Relaxed structures: P63/mmc BN(0001) on Fd-3m Ge(110)

16 cells of BN(0001) on 4 of Ge(110), with [14-50] along [1-1-2]; the film is strained by +5.0% and −0.6% in the plane and +0.6% along its normal. The learned potential PET-MAD placed the film on the substrate, for up to three pairs of terminations. DFT then relaxed up to 6 Å on each side of the interface, with the rest of the substrate held and the rest of the film rigid, and the same atoms of each slab alone.

The interface (96 B, 88 Ge, 8 H and 96 N atoms), relaxed in r2SCAN+rVV10:
288
Lattice="4.0008 5.658 0 -12.0024 5.658 0 0 0 56" pbc="T T F"
H -3.99 1.942 7.195
H 0.011 1.942 7.195
H -10.001 5.136 7.191
H -6 5.136 7.191
H -1.999 5.136 7.191
H 2.002 5.136 7.191
H -7.991 7.6 7.195
H -3.99 7.6 7.195
Ge -3.997 2.852 8.437
Ge 0.004 2.852 8.437
Ge -5.997 4.229 8.437
Ge -1.997 4.229 8.437
Ge 2.004 4.229 8.437
Ge -7.998 8.509 8.437
Ge -3.997 8.509 8.437
Ge -5.997 9.887 8.437
Ge 0.004 1.418 10.408
Ge -9.998 5.659 10.408
Ge -5.998 5.659 10.408
Ge -1.997 5.659 10.408
Ge 2.004 5.659 10.408
Ge -7.998 7.076 10.408
Ge -3.997 7.076 10.408
Ge 0.004 7.076 10.408
Ge -3.999 2.829 12.41
Ge 0.002 2.829 12.41
Ge -5.999 4.246 12.41
Ge -1.998 4.246 12.41
Ge 2.003 4.246 12.41
Ge -8 8.487 12.41
Ge -3.999 8.487 12.41
Ge -5.999 9.904 12.41
Ge 0 1.415 14.411
Ge -10.002 5.658 14.411
Ge -6.001 5.658 14.411
Ge -2 5.658 14.411
Ge 2 5.658 14.411
Ge -8.002 7.073 14.411
Ge -4.001 7.072 14.411
Ge 0 7.073 14.411
Ge -4.001 2.829 16.411
Ge 0 2.829 16.411
Ge -6.001 4.244 16.411
Ge -2 4.244 16.411
Ge 2 4.244 16.411
Ge -8.002 8.487 16.411
Ge -4.001 8.487 16.411
Ge -6.001 9.902 16.411
Ge 0 1.415 18.412
Ge -10.002 5.658 18.412
Ge -6.001 5.658 18.412
Ge -2 5.658 18.412
Ge 2 5.658 18.412
Ge -8.002 7.073 18.412
Ge -4.001 7.072 18.412
Ge 0 7.073 18.412
Ge -4.001 2.829 20.412
Ge 0 2.829 20.412
Ge -6.001 4.244 20.412
Ge -2 4.244 20.412
Ge 2 4.244 20.412
Ge -8.002 8.487 20.412
Ge -4.001 8.487 20.412
Ge -6.001 9.902 20.412
Ge 0 1.415 22.413
Ge -10.002 5.658 22.413
Ge -6.001 5.658 22.413
Ge -2 5.658 22.413
Ge 2 5.658 22.413
Ge -8.002 7.073 22.413
Ge -4.001 7.072 22.413
Ge 0 7.073 22.413
Ge -4.003 2.813 24.429
Ge 0.002 2.817 24.427
Ge -6.002 4.236 24.413
Ge -2.002 4.232 24.41
Ge 2.002 4.237 24.412
Ge -8 8.476 24.427
Ge -4 8.473 24.425
Ge -5.999 9.895 24.413
Ge -10.003 5.676 26.434
Ge -6.005 5.671 26.438
Ge -2 5.668 26.432
Ge 2.003 5.675 26.433
Ge 0.001 1.442 26.459
Ge -8.002 7.1 26.462
Ge -4 7.088 26.452
Ge 0 7.092 26.46
Ge -6.006 3.816 27.993
Ge -2.002 3.807 27.983
Ge 2.005 3.816 27.983
Ge -6 9.471 27.98
Ge -4.006 2.571 28.717
Ge 0.004 2.577 28.718
Ge -7.998 8.233 28.728
Ge -4.005 8.223 28.707
N -2.577 3.877 32.048
N -6.829 4.939 32.041
B -8.252 5.286 32.048
N 2.425 5.291 32.041
N -4.326 5.645 32.046
N -11.079 5.998 32.046
B -5.749 5.992 32.043
N -1.824 6.354 32.049
N -5.328 9.887 32.04
B -0.499 0.688 32.053
N -0.829 2.11 32.078
B -2.251 2.453 32.068
N 1.675 2.816 32.059
N -5.079 3.171 32.066
B 0.251 3.161 32.061
B -6.502 3.516 32.066
B -4 4.223 32.053
N -0.076 4.585 32.05
B -1.499 4.932 32.051
B 1.002 5.64 32.056
N -8.579 6.706 32.059
B -3.248 6.698 32.059
B -10.001 7.051 32.053
N 0.673 7.06 32.074
N -6.076 7.414 32.051
B -0.748 7.407 32.06
B -7.5 7.757 32.051
N -3.576 8.12 32.087
B -4.998 8.465 32.059
N -7.826 9.181 32.063
B -9.249 9.527 32.054
B -6.751 10.235 32.05
N -0.552 0.619 35.338
B -0.882 2.04 35.336
N -2.305 2.386 35.339
B 1.618 2.748 35.337
B -5.13 3.103 35.339
N 0.195 3.094 35.338
N -6.553 3.448 35.337
B -2.63 3.809 35.338
N -4.053 4.157 35.337
B -0.129 4.517 35.336
B -6.883 4.87 35.335
N -1.553 4.862 35.337
N -8.305 5.216 35.335
B 2.37 5.225 35.336
B -4.383 5.578 35.337
N 0.948 5.571 35.338
B -11.132 5.932 35.338
N -5.806 5.924 35.335
B -1.882 6.285 35.34
B -8.632 6.639 35.337
N -3.305 6.631 35.337
N -10.054 6.984 35.335
B 0.618 6.992 35.339
B -6.131 7.347 35.336
N -0.805 7.339 35.338
N -7.554 7.691 35.335
B -3.631 8.054 35.335
N -5.054 8.401 35.336
B -7.884 9.113 35.335
N -9.307 9.46 35.336
B -5.383 9.822 35.334
N -6.807 10.167 35.335
B -0.502 0.701 38.586
N -0.829 2.123 38.585
B -2.252 2.469 38.586
N 1.671 2.83 38.585
N -5.08 3.183 38.585
B 0.248 3.176 38.586
B -6.503 3.53 38.586
N -2.58 3.891 38.585
B -4.003 4.237 38.586
N -0.079 4.598 38.585
B -1.502 4.944 38.586
N -6.831 4.952 38.585
B -8.254 5.298 38.586
N 2.421 5.305 38.585
N -4.33 5.659 38.585
B 0.998 5.651 38.586
N -11.082 6.012 38.585
B -5.753 6.005 38.586
N -1.83 6.366 38.585
N -8.581 6.72 38.585
B -3.252 6.712 38.586
B -10.004 7.066 38.586
N 0.671 7.073 38.585
N -6.08 7.427 38.585
B -0.752 7.42 38.586
B -7.503 7.773 38.586
N -3.58 8.134 38.585
B -5.003 8.48 38.586
N -7.831 9.195 38.585
B -9.254 9.541 38.586
N -5.33 9.902 38.585
B -6.753 10.249 38.586
N -0.504 0.695 41.838
B -0.832 2.117 41.838
N -2.255 2.463 41.838
B 1.669 2.824 41.838
B -5.082 3.178 41.838
N 0.246 3.171 41.838
N -6.505 3.524 41.838
B -2.582 3.885 41.838
N -4.005 4.232 41.838
B -0.081 4.593 41.838
B -6.833 4.946 41.838
N -1.504 4.939 41.838
N -8.256 5.292 41.838
B 2.419 5.3 41.838
N 0.996 5.646 41.838
B -4.332 5.653 41.838
B -11.084 6.007 41.838
N -5.755 6 41.838
B -1.832 6.361 41.838
B -8.583 6.714 41.838
N -3.255 6.707 41.838
N -10.006 7.061 41.838
B 0.669 7.068 41.838
B -6.083 7.422 41.838
N -0.754 7.414 41.838
N -7.506 7.768 41.838
B -3.582 8.129 41.838
N -5.005 8.475 41.838
B -7.833 9.19 41.838
N -9.256 9.536 41.838
B -5.332 9.897 41.838
N -6.756 10.243 41.838
B -0.481 0.716 45.228
N -0.808 2.138 45.228
B -2.231 2.484 45.228
N 1.692 2.845 45.228
N -5.059 3.199 45.228
B 0.27 3.192 45.228
B -6.482 3.545 45.228
N -2.559 3.906 45.228
B -3.981 4.252 45.228
N -0.058 4.613 45.228
N -6.81 4.967 45.228
B -1.481 4.96 45.228
B -8.232 5.313 45.228
N 2.442 5.321 45.228
N -4.309 5.674 45.228
B 1.02 5.667 45.228
N -11.061 6.028 45.228
B -5.732 6.021 45.228
N -1.809 6.381 45.228
N -8.56 6.735 45.228
B -3.231 6.728 45.228
B -9.983 7.081 45.228
N 0.692 7.089 45.228
N -6.06 7.442 45.228
B -0.731 7.435 45.228
B -7.482 7.789 45.228
N -3.559 8.149 45.228
B -4.982 8.496 45.228
N -7.81 9.21 45.228
B -9.232 9.557 45.228
N -5.309 9.918 45.228
B -6.732 10.264 45.228
N -0.507 0.675 48.599
B -0.834 2.097 48.598
N -2.257 2.443 48.599
B 1.666 2.804 48.598
B -5.085 3.158 48.598
N 0.243 3.151 48.599
N -6.508 3.504 48.599
B -2.585 3.865 48.598
N -4.008 4.212 48.599
B -0.084 4.572 48.598
B -6.835 4.926 48.598
N -1.507 4.919 48.599
N -8.258 5.272 48.599
B 2.416 5.28 48.598
B -4.335 5.633 48.598
N 0.993 5.626 48.599
B -11.086 5.987 48.598
N -5.758 5.98 48.599
B -1.834 6.341 48.598
B -8.586 6.694 48.598
N -3.257 6.687 48.599
N -10.009 7.041 48.599
B 0.666 7.048 48.598
B -6.085 7.402 48.598
N -0.757 7.394 48.599
N -7.508 7.748 48.599
B -3.585 8.109 48.598
N -5.008 8.455 48.599
B -7.836 9.17 48.598
N -9.259 9.516 48.599
B -5.335 9.877 48.598
N -6.758 10.223 48.599

The strained slab of P63/mmc BN(0001) alone (96 B and 96 N atoms), relaxed in r2SCAN+rVV10:
192
Lattice="4.0008 5.658 0 -12.0024 5.658 0 0 0 30.24" pbc="T T F"
B -0.525 0.681 6.727
N -0.854 2.103 6.725
B -2.276 2.45 6.727
N 1.647 2.811 6.725
N -5.104 3.164 6.725
B 0.225 3.157 6.727
B -6.526 3.51 6.727
N -2.604 3.872 6.725
B 2.725 3.864 6.727
B -4.026 4.218 6.727
N -0.103 4.579 6.725
N -6.855 4.932 6.725
B -1.526 4.925 6.727
B -8.277 5.279 6.727
N 2.397 5.286 6.725
N -4.354 5.64 6.725
B 0.975 5.632 6.727
N -11.105 5.993 6.725
B -5.777 5.986 6.727
N -1.854 6.347 6.725
N -8.605 6.701 6.725
B -3.276 6.693 6.727
B -10.027 7.047 6.727
N 0.647 7.054 6.725
N -6.105 7.408 6.725
B -0.775 7.4 6.727
B -7.527 7.754 6.727
N -3.604 8.115 6.725
B -5.026 8.461 6.727
N -7.855 9.176 6.725
N -5.354 9.883 6.725
B -6.777 10.229 6.727
N -0.566 0.648 10.116
B -0.893 2.07 10.116
N -2.316 2.416 10.116
B 1.608 2.777 10.116
B -5.144 3.131 10.116
N 0.184 3.123 10.116
N -6.567 3.477 10.116
B -2.643 3.838 10.116
N 2.685 3.831 10.116
N -4.067 4.184 10.116
B -0.142 4.546 10.116
B -6.894 4.899 10.116
N -1.566 4.891 10.116
N -8.317 5.245 10.116
B 2.358 5.253 10.116
B -4.393 5.607 10.116
N 0.934 5.599 10.116
B -11.145 5.96 10.116
N -5.817 5.952 10.116
B -1.893 6.314 10.116
B -8.644 6.668 10.116
N -3.316 6.66 10.116
N -10.068 7.013 10.116
B 0.608 7.021 10.116
B -6.143 7.374 10.116
N -0.816 7.367 10.116
N -7.567 7.72 10.116
B -3.644 8.082 10.116
N -5.067 8.428 10.116
B -7.894 9.143 10.116
B -5.394 9.851 10.116
N -6.817 10.195 10.116
B -0.552 0.669 13.502
N -0.88 2.091 13.501
B -2.303 2.437 13.502
N 1.621 2.798 13.501
B 0.198 3.144 13.502
N -5.131 3.152 13.501
B -6.554 3.498 13.502
N -2.63 3.859 13.501
B 2.698 3.852 13.502
B -4.053 4.205 13.502
N -0.13 4.566 13.501
N -6.881 4.92 13.501
B -1.553 4.912 13.502
B -8.304 5.266 13.502
N 2.371 5.273 13.501
N -4.381 5.627 13.501
B 0.948 5.62 13.502
N -11.132 5.981 13.501
B -5.803 5.973 13.502
N -1.88 6.334 13.501
N -8.632 6.688 13.501
B -3.303 6.681 13.502
B -10.054 7.034 13.502
N 0.62 7.042 13.501
N -6.131 7.395 13.501
B -0.802 7.388 13.502
B -7.554 7.741 13.502
N -3.631 8.102 13.501
B -5.053 8.449 13.502
N -7.881 9.163 13.501
N -5.381 9.871 13.501
B -6.804 10.217 13.502
N -0.555 0.663 16.754
B -0.882 2.085 16.754
N -2.305 2.432 16.754
B 1.618 2.793 16.754
B -5.133 3.146 16.754
N 0.195 3.139 16.754
N -6.556 3.493 16.754
N 2.696 3.846 16.754
B -2.632 3.853 16.754
N -4.055 4.2 16.754
B -0.132 4.561 16.754
B -6.883 4.914 16.754
N -1.555 4.907 16.754
N -8.306 5.261 16.754
B 2.369 5.268 16.754
B -4.383 5.622 16.754
N 0.946 5.614 16.754
B -11.134 5.975 16.754
N -5.806 5.968 16.754
B -1.882 6.329 16.754
B -8.634 6.683 16.754
N -3.305 6.675 16.754
N -10.057 7.029 16.754
B 0.618 7.036 16.754
B -6.133 7.39 16.754
N -0.805 7.382 16.754
N -7.556 7.736 16.754
B -3.633 8.097 16.754
N -5.056 8.443 16.754
B -7.883 9.158 16.754
B -5.383 9.865 16.754
N -6.806 10.211 16.754
B -0.531 0.684 20.144
N -0.859 2.106 20.144
B -2.282 2.453 20.144
N 1.642 2.813 20.144
N -5.11 3.167 20.144
B 0.219 3.16 20.144
B -6.532 3.513 20.144
N -2.609 3.874 20.144
B 2.72 3.867 20.144
B -4.032 4.221 20.144
N -0.109 4.582 20.144
N -6.86 4.935 20.144
B -1.531 4.928 20.144
B -8.283 5.282 20.144
N 2.392 5.289 20.144
N -4.36 5.642 20.144
B 0.969 5.635 20.144
N -11.111 5.996 20.144
B -5.782 5.989 20.144
N -1.859 6.35 20.144
N -8.611 6.703 20.144
B -3.282 6.696 20.144
B -10.033 7.05 20.144
N 0.641 7.057 20.144
N -6.11 7.41 20.144
B -0.781 7.403 20.144
B -7.533 7.757 20.144
N -3.61 8.118 20.144
B -5.032 8.464 20.144
N -7.86 9.179 20.144
N -5.36 9.886 20.144
B -6.782 10.232 20.144
N -0.557 0.644 23.515
B -0.885 2.065 23.514
N -2.308 2.412 23.515
B 1.616 2.773 23.514
B -5.136 3.126 23.514
N 0.193 3.119 23.515
N -6.559 3.473 23.515
B -2.635 3.833 23.514
N 2.693 3.826 23.515
N -4.058 4.18 23.515
B -0.135 4.541 23.514
B -6.886 4.894 23.514
N -1.558 4.887 23.515
N -8.309 5.241 23.515
B 2.366 5.248 23.514
B -4.385 5.602 23.514
N 0.943 5.594 23.515
N -5.808 5.948 23.515
B -11.137 5.955 23.514
B -1.885 6.309 23.514
B -8.636 6.662 23.514
N -3.308 6.655 23.515
N -10.059 7.009 23.515
B 0.616 7.016 23.514
B -6.136 7.37 23.514
N -0.807 7.362 23.515
N -7.559 7.716 23.515
B -3.635 8.077 23.514
N -5.058 8.423 23.515
B -7.886 9.138 23.514
B -5.386 9.845 23.514
N -6.809 10.191 23.515
